Relaxed structures from a DFT study of atomic N adsorbed on amorphous SiO2 with 2.1 OSiMe3 and 2.1 OH per nm²

They can include metastable forms and reference structures, such as a clean host or a free molecule. Learned potentials proposed many of the starting structures, and made any amorphous part.

A slab (C9H36NO60Si32, net moment 1 μB), relaxed in r2SCAN+rVV10 with the first 34 atoms held:
138
Lattice="12.0481 0 0 -0.1842 12.0409 0 0 0 31" pbc="T T F"
H 6.495 8.504 5
H 1.397 2.37 5.221
H 5.891 4.253 5.189
H 11.44 11.547 5.236
O 0.269 11.591 5.618
O 0.771 2.226 5.933
O 8.161 3.645 6.092
H 10.633 4.226 6.212
Si 6.606 3.958 6.436
Si 6.571 8.685 6.449
Si 0.771 0.764 6.654
O 7.192 10.182 6.744
H 2.94 4.14 6.884
Si 9.444 3.98 7.027
O 5.941 2.668 7.147
O 7.549 7.546 7.092
O 5.076 8.57 7.086
O 2.237 0.405 7.21
O 6.488 5.182 7.481
O 9.145 0.083 7.704
O 11.695 0.874 7.784
O 9.067 5.368 7.81
O 3.884 10.753 7.875
O 9.703 2.679 7.951
Si 7.654 6.183 7.968
Si 7.948 10.878 8
Si 3.326 0.06 8.346
Si 10.2 1.178 8.301
Si 4.285 9.267 8.312
O 8.806 9.659 8.647
O 2.967 8.441 8.835
O 6.863 11.426 9.101
O 5.329 9.28 9.562
O 2.308 11.819 9.685
Si 2.991 4.283 8.338
O 2.985 5.879 8.48
O 4.475 1.159 8.663
Si 5.36 2.516 8.656
O 4.364 3.732 8.996
O 1.777 3.57 9.156
O 7.325 6.436 9.532
Si 2.853 7.021 9.585
O 6.576 2.634 9.73
O 10.298 1.069 9.906
Si 9.22 9.479 10.207
O 1.429 6.789 10.328
O 10.736 9.939 10.441
O 11.718 3.199 10.612
O 4.153 7.027 10.57
Si 1.287 3.278 10.679
O 9.001 7.978 10.726
Si 7.117 11.493 10.71
O 9.045 3.136 10.902
Si 4.971 8.402 10.911
Si 10.44 2.282 10.981
Si 7.562 2.465 11.005
Si 7.662 7.092 10.966
Si 2.022 0.272 11.141
O 7.871 0.889 11.132
O 8.256 10.426 11.093
O 1.971 1.899 11.227
O 0.344 11.767 11.328
O 6.418 8.014 11.493
O 1.7 4.536 11.642
Si 11.535 10.472 11.732
O 5.875 11.242 11.72
Si 1.192 6.081 11.776
O 3.965 9.239 11.858
O 7.942 6.042 12.144
O 0.434 9.243 12.173
O 2.759 11.608 12.277
O 10.749 1.658 12.432
O 6.859 2.91 12.394
O 11.725 6.116 12.358
O 2.008 7.08 12.785
O 10.533 11.027 12.899
Si 3.375 10.264 12.96
H 3.838 3.171 13.141
Si 1.222 8.413 13.329
Si 5.954 11.288 13.367
Si 10.542 0.493 13.517
Si 8.219 6.38 13.73
O 9.709 7.03 13.814
H 8.017 10.574 13.787
O 8.914 0.565 13.919
O 6.197 0.774 13.855
Si 6.949 2.198 13.861
Si 11.238 6.551 13.872
O 2.304 9.469 13.897
O 7.107 10.294 13.937
O 4.569 10.701 13.938
H 3.558 1.721 14.113
C 3.55 2.813 14.133
H 7.095 8.336 14.103
N 8.641 1.881 14.307
H 2.52 3.138 14.301
O 7.132 7.399 14.346
O 0.098 7.849 14.343
O 8.239 5.018 14.577
H 4.735 5.807 14.577
O 11.478 0.695 14.791
O 6.277 3.174 14.945
H 7.42 4.581 14.852
O 11.484 5.345 14.889
Si 4.693 3.491 15.434
H 10.95 9.646 15.413
C 4.584 5.341 15.554
H 1.677 11.099 15.819
H 3.606 5.663 15.92
H 9.487 10.461 15.991
H 0.763 2.969 16.133
H 5.34 5.75 16.228
C 10.556 10.318 16.176
Si 11.445 11.951 16.264
H 1.909 0.686 16.507
H 9.614 3.54 16.489
H 1.848 4.324 16.455
Si 11.554 5.06 16.525
C 1.22 11.759 16.56
C 0.907 3.857 16.753
H 4.648 1.555 16.948
C 4.493 2.631 17.068
C 9.935 4.375 17.114
H 9.157 5.139 17.065
H 0.828 7.097 17.073
H 10.645 9.807 17.139
H 11.145 7.403 17.201
H 9.765 1.121 17.331
C 11.927 6.665 17.397
H 3.496 2.78 17.485
H 1.418 11.335 17.547
C 10.814 0.938 17.578
H 11.296 1.904 17.718
H 5.223 2.997 17.794
H 1.01 3.538 17.793
H 10.014 4.031 18.148
H 10.843 0.407 18.533
H -0.074 6.512 18.479

A slab (C9H36NO60Si32, net moment 1 μB), relaxed in r2SCAN+rVV10 with the first 34 atoms held:
138
Lattice="12.0481 0 0 -0.1842 12.0409 0 0 0 31" pbc="T T F"
H 6.495 8.504 5
H 1.397 2.37 5.221
H 5.891 4.253 5.189
H 11.44 11.547 5.236
O 0.269 11.591 5.618
O 0.771 2.226 5.933
O 8.161 3.645 6.092
H 10.633 4.226 6.212
Si 6.606 3.958 6.436
Si 6.571 8.685 6.449
Si 0.771 0.764 6.654
O 7.192 10.182 6.744
H 2.94 4.14 6.884
Si 9.444 3.98 7.027
O 5.941 2.668 7.147
O 7.549 7.546 7.092
O 5.076 8.57 7.086
O 2.237 0.405 7.21
O 6.488 5.182 7.481
O 9.145 0.083 7.704
O 11.695 0.874 7.784
O 9.067 5.368 7.81
O 3.884 10.753 7.875
O 9.703 2.679 7.951
Si 7.654 6.183 7.968
Si 7.948 10.878 8
Si 3.326 0.06 8.346
Si 10.2 1.178 8.301
Si 4.285 9.267 8.312
O 8.806 9.659 8.647
O 2.967 8.441 8.835
O 6.863 11.426 9.101
O 5.329 9.28 9.562
O 2.308 11.819 9.685
Si 3.012 4.295 8.331
O 3.019 5.891 8.453
O 4.474 1.162 8.661
Si 5.365 2.514 8.667
O 4.381 3.742 8.991
O 1.801 3.603 9.162
O 7.32 6.436 9.53
Si 2.857 7.018 9.568
O 6.533 2.619 9.805
O 10.335 1.089 9.906
Si 9.205 9.47 10.209
O 1.415 6.788 10.271
O 10.69 10.009 10.459
O 11.734 3.249 10.572
O 4.145 7.021 10.569
Si 1.301 3.314 10.68
O 9.009 7.962 10.721
Si 7.103 11.474 10.701
O 9.043 3.16 10.8
Si 10.454 2.341 10.942
Si 4.967 8.394 10.909
Si 7.603 2.43 11.012
Si 7.666 7.078 10.967
Si 2.013 0.293 11.139
O 7.931 0.85 11.074
O 8.186 10.357 11.101
O 1.98 1.928 11.223
O 0.322 11.831 11.36
O 6.412 7.989 11.502
O 1.684 4.582 11.65
Si 1.16 6.132 11.738
O 5.851 11.259 11.701
O 3.956 9.242 11.841
Si 11.421 10.603 11.771
O 7.959 6.01 12.128
O 11.691 6.184 12.306
O 0.264 9.364 12.3
O 2.76 11.619 12.266
O 10.721 1.808 12.437
O 7.102 2.764 12.521
O 1.944 7.179 12.721
O 10.323 11.22 12.818
Si 3.358 10.265 12.945
Si 1.148 8.48 13.336
Si 5.946 11.216 13.348
H 7.976 10.273 13.367
Si 10.287 0.668 13.495
Si 8.291 6.274 13.716
Si 7.343 1.818 13.84
Si 11.237 6.575 13.848
O 9.711 7.066 13.798
O 7.138 10.23 13.845
O 6.201 0.686 13.884
O 8.737 0.993 13.857
O 2.27 9.502 13.879
O 4.566 10.645 13.933
H 4.49 3.744 13.968
H 1.912 3.641 14.177
H 7.011 8.079 14.202
O 7.129 7.146 14.425
O 0.092 7.848 14.378
O 8.555 4.902 14.489
H 5.389 5.189 14.464
H 0.673 2.503 14.727
H 7.919 4.195 14.675
O 11.169 0.737 14.824
C 4.819 4.331 14.83
O 11.509 5.335 14.811
O 7.159 2.744 15.145
C 1.38 3.267 15.055
H 10.547 9.682 15.237
H 3.927 4.722 15.322
H 2.11 2.794 15.715
H 2.261 6.382 15.76
H 9.075 10.494 15.789
H 1.294 11.045 15.792
H 4.411 1.273 15.857
Si 0.497 4.654 15.906
Si 5.82 3.307 16.012
C 10.128 10.311 16.024
Si 11.063 11.906 16.252
H 9.673 4.018 16.634
C 1.654 5.958 16.563
C 0.816 11.613 16.593
H 1.532 0.521 16.698
C 4.872 1.847 16.662
H 7.117 5.168 16.98
H 1.1 6.776 17.027
H 10.152 9.729 16.95
H 5.522 1.173 17.224
H 9.449 1.19 17.301
H 4.081 2.182 17.338
N 11.66 4.04 17.262
H 2.325 5.535 17.314
C 6.533 4.337 17.381
H 10.137 5.478 17.437
C 10.295 4.387 17.464
H 0.952 11.053 17.522
C 10.46 0.886 17.587
H 11.045 1.788 17.784
H 7.181 3.742 18.028
H 5.737 4.758 18
H 9.901 3.993 18.405
H 10.387 0.316 18.516

A slab (C9H36NO60Si32, net moment 1 μB), relaxed in r2SCAN+rVV10 with the first 34 atoms held:
138
Lattice="12.0481 0 0 -0.1842 12.0409 0 0 0 31" pbc="T T F"
H 6.495 8.504 5
H 1.397 2.37 5.221
H 5.891 4.253 5.189
H 11.44 11.547 5.236
O 0.269 11.591 5.618
O 0.771 2.226 5.933
O 8.161 3.645 6.092
H 10.633 4.226 6.212
Si 6.606 3.958 6.436
Si 6.571 8.685 6.449
Si 0.771 0.764 6.654
O 7.192 10.182 6.744
H 2.94 4.14 6.884
Si 9.444 3.98 7.027
O 5.941 2.668 7.147
O 7.549 7.546 7.092
O 5.076 8.57 7.086
O 2.237 0.405 7.21
O 6.488 5.182 7.481
O 9.145 0.083 7.704
O 11.695 0.874 7.784
O 9.067 5.368 7.81
O 3.884 10.753 7.875
O 9.703 2.679 7.951
Si 7.654 6.183 7.968
Si 7.948 10.878 8
Si 3.326 0.06 8.346
Si 10.2 1.178 8.301
Si 4.285 9.267 8.312
O 8.806 9.659 8.647
O 2.967 8.441 8.835
O 6.863 11.426 9.101
O 5.329 9.28 9.562
O 2.308 11.819 9.685
Si 2.992 4.28 8.338
O 2.988 5.876 8.475
O 4.474 1.158 8.662
Si 5.359 2.513 8.653
O 4.364 3.729 8.999
O 1.777 3.564 9.151
O 7.325 6.428 9.535
Si 2.854 7.018 9.58
O 6.585 2.624 9.714
O 10.29 1.064 9.907
Si 9.217 9.481 10.21
O 1.428 6.78 10.318
O 10.731 9.935 10.463
O 11.719 3.19 10.613
O 4.153 7.023 10.565
Si 1.288 3.271 10.674
O 8.996 7.977 10.721
Si 7.109 11.486 10.717
O 9.043 3.131 10.895
Si 4.965 8.402 10.908
Si 10.438 2.276 10.983
Si 7.56 2.465 10.993
Si 7.655 7.097 10.967
Si 2.016 0.268 11.138
O 8.256 10.431 11.089
O 7.846 0.888 11.166
O 1.97 1.895 11.228
O 0.34 11.76 11.315
O 6.411 8.02 11.488
O 1.711 4.526 11.635
Si 11.543 10.464 11.747
O 5.859 11.221 11.716
Si 1.202 6.071 11.767
O 3.95 9.234 11.849
O 7.93 6.066 12.167
O 0.44 9.228 12.177
O 2.744 11.603 12.28
O 10.73 1.662 12.44
O 6.843 2.952 12.365
O 11.738 6.097 12.356
O 2.025 7.068 12.77
O 10.588 11.033 12.943
Si 3.363 10.256 12.954
H 3.807 3.095 13.14
Si 1.236 8.393 13.325
Si 5.928 11.307 13.364
Si 10.607 0.503 13.55
Si 8.226 6.469 13.736
O 6.139 0.817 13.807
Si 6.91 2.217 13.812
O 9.736 7.067 13.794
Si 11.245 6.539 13.864
O 2.307 9.455 13.899
O 4.55 10.704 13.933
O 7.146 10.45 13.984
N 8.93 0.579 14.112
H 7.25 8.505 14.112
H 3.558 1.73 14.236
O 8.526 1.891 14.154
C 3.553 2.82 14.168
H 4.803 5.802 14.241
H 7.883 11.082 14.175
H 2.53 3.164 14.341
O 7.191 7.558 14.314
O 0.134 7.808 14.351
O 8.213 5.14 14.637
O 11.621 0.75 14.765
H 7.406 4.636 14.813
O 6.304 3.203 14.918
O 11.44 5.32 14.881
C 4.641 5.462 15.268
Si 4.726 3.612 15.373
H 11.309 9.69 15.431
H 3.658 5.829 15.573
H 2.023 11.359 15.586
H 5.388 5.956 15.894
H 9.876 10.448 16.125
C 10.963 10.354 16.222
Si 11.768 12.028 16.221
H 2.179 0.927 16.319
H 1.027 3.239 16.313
H 9.765 3.27 16.364
C 1.57 11.963 16.373
Si 11.438 5.083 16.527
H 1.828 4.783 16.616
C 0.97 4.165 16.89
C 9.929 4.125 17.023
H 9.047 4.762 16.957
H 4.676 1.87 17.109
C 4.535 2.954 17.099
H 0.282 7.324 17.135
H 10.567 7.328 17.09
H 11.155 9.854 17.175
H 1.866 11.53 17.332
C 11.442 6.739 17.381
H 10.134 1.065 17.509
H 3.544 3.166 17.504
C 11.216 0.962 17.621
H 11.642 1.959 17.717
H 5.277 3.396 17.768
H 1.065 3.914 17.949
H 10.021 3.759 18.049
H 11.406 6.61 18.466
H 11.4 0.428 18.557

A slab (C9H36O60Si32), relaxed in r2SCAN+rVV10 with the first 34 atoms held:
137
Lattice="12.0481 0 0 -0.1842 12.0409 0 0 0 31" pbc="T T F"
H 6.495 8.504 5
H 1.397 2.37 5.221
H 5.891 4.253 5.189
H 11.44 11.547 5.236
O 0.269 11.591 5.618
O 0.771 2.226 5.933
O 8.161 3.645 6.092
H 10.633 4.226 6.212
Si 6.606 3.958 6.436
Si 6.571 8.685 6.449
Si 0.771 0.764 6.654
O 7.192 10.182 6.744
H 2.94 4.14 6.884
Si 9.444 3.98 7.027
O 5.941 2.668 7.147
O 7.549 7.546 7.092
O 5.076 8.57 7.086
O 2.237 0.405 7.21
O 6.488 5.182 7.481
O 9.145 0.083 7.704
O 11.695 0.874 7.784
O 9.067 5.368 7.81
O 3.884 10.753 7.875
O 9.703 2.679 7.951
Si 7.654 6.183 7.968
Si 7.948 10.878 8
Si 3.326 0.06 8.346
Si 10.2 1.178 8.301
Si 4.285 9.267 8.312
O 8.806 9.659 8.647
O 2.967 8.441 8.835
O 6.863 11.426 9.101
O 5.329 9.28 9.562
O 2.308 11.819 9.685
Si 3.015 4.297 8.331
O 3.025 5.893 8.453
O 4.473 1.161 8.66
Si 5.365 2.513 8.666
O 4.384 3.743 8.991
O 1.805 3.607 9.163
O 7.319 6.439 9.529
Si 2.857 7.018 9.57
O 6.537 2.613 9.799
O 10.337 1.093 9.907
Si 9.203 9.471 10.21
O 1.415 6.781 10.273
O 10.684 10.019 10.466
O 11.738 3.253 10.567
O 4.144 7.023 10.572
Si 1.305 3.318 10.681
O 9.011 7.963 10.722
Si 7.102 11.477 10.701
O 9.043 3.163 10.793
Si 10.457 2.348 10.938
Si 4.968 8.395 10.91
Si 7.606 2.43 11.006
Si 7.668 7.077 10.966
Si 2.011 0.296 11.138
O 7.937 0.849 11.078
O 8.178 10.353 11.103
O 1.983 1.929 11.22
O 0.318 11.839 11.361
O 6.413 7.985 11.505
O 1.691 4.581 11.655
Si 1.166 6.128 11.744
O 5.848 11.267 11.699
O 3.963 9.245 11.846
Si 11.412 10.618 11.778
O 7.966 6.003 12.12
O 11.697 6.172 12.317
O 0.254 9.38 12.311
O 2.757 11.621 12.264
O 10.721 1.822 12.435
O 7.096 2.77 12.509
O 1.942 7.193 12.715
O 10.312 11.241 12.82
Si 3.359 10.269 12.945
Si 1.144 8.488 13.335
H 7.96 10.249 13.332
Si 5.947 11.223 13.345
Si 10.286 0.692 13.499
Si 8.31 6.234 13.709
Si 7.336 1.841 13.839
H 4.289 3.464 13.807
O 9.714 7.057 13.797
O 7.138 10.236 13.839
O 6.21 0.692 13.883
O 8.746 1.042 13.886
Si 11.245 6.57 13.854
O 2.27 9.507 13.878
O 4.564 10.659 13.934
H 5.271 4.926 13.982
H 6.981 7.989 14.222
O 8.608 4.848 14.442
O 7.132 7.063 14.448
O 0.089 7.854 14.378
C 4.679 4.187 14.529
H 7.958 4.184 14.724
O 11.184 0.743 14.822
O 11.545 5.334 14.814
H 3.827 4.718 14.961
O 7.099 2.779 15.132
H 10.509 9.676 15.23
H 0.455 2.621 15.678
H 1.884 3.65 15.737
H 9.053 10.522 15.771
H 1.262 10.93 15.775
H 4.449 1.228 15.89
Si 5.689 3.37 15.861
C 10.1 10.318 16.012
C 0.95 3.408 16.25
Si 11.074 11.89 16.233
Si 11.912 4.911 16.373
H 1.579 0.433 16.622
C 4.788 1.945 16.64
H 6.765 5.451 16.642
H 1.701 6.555 16.643
C 0.821 11.546 16.562
H 9.754 3.778 16.772
H 10.109 9.741 16.942
C 6.279 4.597 17.12
H 3.909 2.306 17.181
H 1.204 3.011 17.236
C 0.784 6.314 17.186
H 0.179 7.223 17.226
H 9.47 1.148 17.335
C 10.318 4.57 17.267
H 9.687 5.463 17.273
H 5.423 1.413 17.352
H 0.949 11.012 17.507
C 10.495 0.868 17.59
H 5.437 4.979 17.703
H 11.055 1.785 17.773
H 6.99 4.142 17.814
H 1.06 6.049 18.21
H 10.492 4.274 18.305
H 10.463 0.301 18.524
